Relaxed surfaces of CsSc3O5 (P-6m2)

Miller indices refer to the conventional cell with roughly a = 3.4 Å, c = 12.8 Å. A slab's termination, or an adsorbate's site, needn't be the most stable one. Unless it was free, the lattice is the bulk crystal's, which may come from another functional.

A (21-30) slab (10 Cs, 50 O and 30 Sc atoms), relaxed in r2SCAN with the first 36 atoms held:
90
Lattice="8.9352 0 0 0 12.799 0 0 0 27.066" pbc="T T F"
Cs 8.297 0 11.506
O 8.297 4.3 11.506
Sc 8.297 6.4 11.506
O 8.297 8.499 11.506
Sc 1.276 3.343 11.875
O 1.276 6.4 11.875
Sc 1.276 9.456 11.875
O 3.191 2.3 12.243
O 3.191 10.499 12.243
Cs 5.106 0 12.612
O 5.106 4.3 12.612
Sc 5.106 6.4 12.612
O 5.106 8.499 12.612
Sc 7.021 3.343 12.98
O 7.021 6.4 12.98
Sc 7.021 9.456 12.98
O 0 2.3 13.349
O 0 10.499 13.349
Cs 1.915 0 13.717
O 1.915 4.3 13.717
Sc 1.915 6.4 13.717
O 1.915 8.499 13.717
Sc 3.829 3.343 14.086
O 3.829 6.4 14.086
Sc 3.829 9.456 14.086
O 5.744 2.3 14.454
O 5.744 10.499 14.454
Cs 7.659 0 14.823
O 7.659 4.3 14.823
Sc 7.659 6.4 14.823
O 7.659 8.499 14.823
Sc 0.638 3.343 15.191
O 0.638 6.4 15.191
Sc 0.638 9.456 15.191
O 2.553 2.3 15.56
O 2.553 10.499 15.56
Cs 3.477 0 6.154
Cs 8.868 0 7.657
O 2.15 1.899 7.661
O 2.15 10.9 7.661
O 8.663 4.35 8.123
Sc 8.883 6.4 8.086
O 8.663 8.449 8.123
O 1.794 6.4 8.457
Sc 1.465 3.367 8.666
Sc 1.465 9.432 8.666
Sc 5.65 6.4 9.245
O 5.643 4.376 9.319
O 5.643 8.423 9.319
O 7.59 6.4 9.648
Sc 7.523 3.57 9.829
Sc 7.523 9.229 9.829
Cs 2.783 0 9.864
O 0.385 2.361 10.017
O 0.385 10.438 10.017
O 2.54 4.216 10.28
Sc 2.484 6.4 10.287
O 2.54 8.583 10.28
O 4.409 6.4 10.745
Sc 4.5 3.47 10.95
Sc 4.5 9.329 10.95
O 6.3 2.4 11.053
O 6.3 10.399 11.053
O 4.451 4.327 15.832
O 4.451 8.472 15.832
Sc 4.495 6.4 16.086
Cs 4.424 0 16.157
O 6.461 6.4 16.412
Sc 6.293 3.371 16.459
Sc 6.293 9.428 16.459
O 8.359 2.387 16.641
O 8.359 10.412 16.641
O 1.35 4.38 16.82
O 1.35 8.419 16.82
Sc 3.161 3.193 17.248
Sc 1.464 6.4 17.156
Sc 3.161 9.606 17.248
O 4.948 2.331 17.566
O 3.354 6.4 17.625
O 4.948 10.468 17.566
Sc 0.139 3.54 18.123
Sc 0.139 9.259 18.123
O 7.164 4.35 18.166
O 7.164 8.45 18.166
Sc 7.2 6.4 18.272
Cs 0.12 0 18.386
O 0.157 6.4 18.599
O 1.773 2.478 18.656
O 1.773 10.321 18.656
Cs 3.783 0 19.661

A (10-12) slab (4 Cs, 20 O and 12 Sc atoms), relaxed in r2SCAN with the first 15 atoms held:
36
Lattice="3.3772 0 0 0 14.0724 0 0 0 27.0346" pbc="T T F"
O 0 1.48 11.765
Sc 0 6.979 12.135
Sc 1.689 0.204 12.254
Sc 0 3.389 12.638
Cs 1.689 10.425 12.638
O 0 12.922 12.707
O 1.689 2.984 13.524
O 0 5.298 13.51
O 1.689 7.523 13.455
O 1.689 0.264 14.425
Sc 1.689 5.764 14.795
Sc 0 13.061 14.914
Sc 1.689 2.173 15.298
Cs 0 9.209 15.298
O 1.689 11.706 15.367
O 1.689 2.648 8.919
O 0 6.061 8.856
Cs 0 12.165 9.518
Sc 1.689 4.524 9.604
Sc 1.689 7.359 9.559
Sc 0 1.76 9.801
O 1.689 0.163 10.076
O 0 8.367 10.417
O 0 3.837 10.626
O 1.689 6.184 11.073
O 1.689 4.138 16.009
O 0 6.459 15.971
O 0 1.801 16.322
O 0 13.084 16.978
Sc 0 4.975 17.329
Sc 1.689 11.743 17.383
O 0 10.576 17.822
Sc 0 0.687 18.049
O 1.689 5.45 18.341
O 1.689 0.496 18.935
Cs 1.689 8.14 18.908

A (10-10) slab (4 Cs, 20 O and 12 Sc atoms), relaxed in r2SCAN with the first 14 atoms held:
36
Lattice="3.3772 0 0 0 12.799 0 0 0 28.079" pbc="T T F"
Sc 0 3.343 12.09
O 0 6.4 12.09
Sc 0 9.456 12.09
O 1.689 2.3 13.065
O 1.689 10.499 13.065
Cs 0 0 14.039
O 0 4.3 14.039
Sc 0 6.4 14.039
O 0 8.499 14.039
Sc 1.689 3.343 15.014
O 1.689 6.4 15.014
Sc 1.689 9.456 15.014
O 0 2.3 15.989
O 0 10.499 15.989
Sc 0 6.4 8.149
O 0 4.4 8.155
O 0 8.399 8.155
O 1.689 6.4 9.159
Sc 1.689 3.585 9.289
Sc 1.689 9.214 9.289
O 0 2.476 10.047
O 0 10.323 10.047
Cs 1.689 0 10.566
O 1.689 4.346 11.123
O 1.689 8.453 11.123
Sc 1.689 6.4 11.16
O 1.689 4.281 16.865
O 1.689 8.518 16.865
Cs 1.689 0 17.039
Sc 1.689 6.4 17.176
Sc 0 3.241 17.779
Sc 0 9.558 17.779
O 0 6.4 18.135
O 1.689 2.262 18.685
O 1.689 10.537 18.685
Cs 0 0 20.206

A (20-21) slab (8 Cs, 40 O and 24 Sc atoms), relaxed in r2SCAN with the first 30 atoms held:
72
Lattice="3.3772 0 0 1.6886 25.7646 0 0 0 29.1913" pbc="T T F"
O 3.377 5.915 12.303
O 3.377 22.926 12.284
O 1.689 16.657 12.549
Sc 3.377 8.952 12.65
O 1.689 1.732 12.806
Sc 1.689 18.742 12.787
O 1.689 20.828 13.025
Sc 3.377 15.595 13.409
Cs 1.689 25.101 13.514
O 1.689 9.878 13.737
O 3.377 18.632 13.756
O 3.377 3.609 14.002
Sc 3.377 21.668 14.103
Sc 3.377 5.694 14.24
O 1.689 14.448 14.259
O 3.377 7.78 14.478
Sc 1.689 2.547 14.862
Cs 3.377 12.052 14.966
O 1.689 5.583 15.209
O 1.689 22.594 15.19
O 3.377 16.325 15.455
Sc 1.689 8.62 15.556
O 3.377 1.4 15.712
Sc 3.377 18.41 15.693
O 3.377 20.496 15.931
Sc 1.689 15.263 16.315
Cs 3.377 24.769 16.419
O 3.377 9.546 16.643
O 1.689 18.3 16.661
O 1.689 3.277 16.908
O 3.377 4.254 8.164
Sc 3.377 6.253 8.397
O 3.377 8.224 8.659
Sc 1.689 3.457 9.259
O 1.689 6.01 9.38
O 3.377 17.22 9.691
Sc 1.689 9.047 9.84
Sc 3.377 19.209 9.828
O 3.377 2.155 9.87
O 3.377 21.247 10.114
Cs 3.377 25.678 10.117
Sc 1.689 16.143 10.635
O 3.377 10.051 10.666
O 1.689 19.157 10.836
O 1.689 3.939 11.188
O 3.377 14.966 11.196
Sc 1.689 21.832 11.344
Sc 1.689 5.995 11.388
O 1.689 8.05 11.533
Cs 1.689 12.457 11.55
Sc 3.377 2.851 12.112
Sc 1.689 21.313 16.988
O 1.689 7.399 17.193
O 3.377 14.186 17.213
Sc 1.689 5.336 17.404
Sc 3.377 2.207 17.648
O 3.377 22.343 17.848
O 1.689 16.185 18.06
O 3.377 5.11 18.341
Sc 3.377 8.386 18.299
O 1.689 1.141 18.452
Cs 1.689 11.795 18.783
Sc 1.689 18.143 18.793
O 1.689 20.205 18.807
Sc 3.377 15.321 18.991
O 1.689 9.087 19.202
O 3.377 17.538 19.723
Sc 3.377 21.576 19.676
O 1.689 14.719 20.219
Cs 1.689 25.231 20.251
O 1.689 22.374 20.447
Cs 3.377 15.824 22.16

A (10-11) slab (4 Cs, 20 O and 12 Sc atoms), relaxed in r2SCAN with the first 14 atoms held:
36
Lattice="3.3772 0 0 1.6886 13.129 0 0 0 28.2155" pbc="T T F"
O 1.689 7.633 11.976
O 1.689 1.156 12.496
O 3.377 5.37 12.459
Cs 1.689 11.826 12.934
Sc 3.377 8.35 13.14
O 3.377 2.889 13.892
O 1.689 9.15 14.323
Sc 3.377 4.936 14.36
Sc 1.689 1.739 14.63
O 3.377 6.982 14.828
O 3.377 0.505 15.348
O 1.689 4.718 15.311
Cs 3.377 11.174 15.786
Sc 1.689 7.698 15.991
O 3.377 4.308 8.286
Sc 3.377 6.288 8.644
O 3.377 8.256 8.964
Sc 1.689 3.201 9.148
O 3.377 1.884 9.515
O 1.689 6.161 9.645
Cs 3.377 12.729 9.617
Sc 1.689 8.737 10.323
O 1.689 3.563 11.081
O 3.377 9.724 11.22
Sc 1.689 5.586 11.563
Sc 3.377 2.355 11.977
O 1.689 2.371 16.456
O 3.377 8.628 16.902
Sc 3.377 1.34 17.364
Sc 1.689 4.26 17.428
O 1.689 6.385 17.64
O 1.689 0.234 18.072
O 3.377 3.533 18.168
Sc 3.377 7.686 18.664
O 1.689 8.458 19.447
Cs 1.689 11.387 19.589
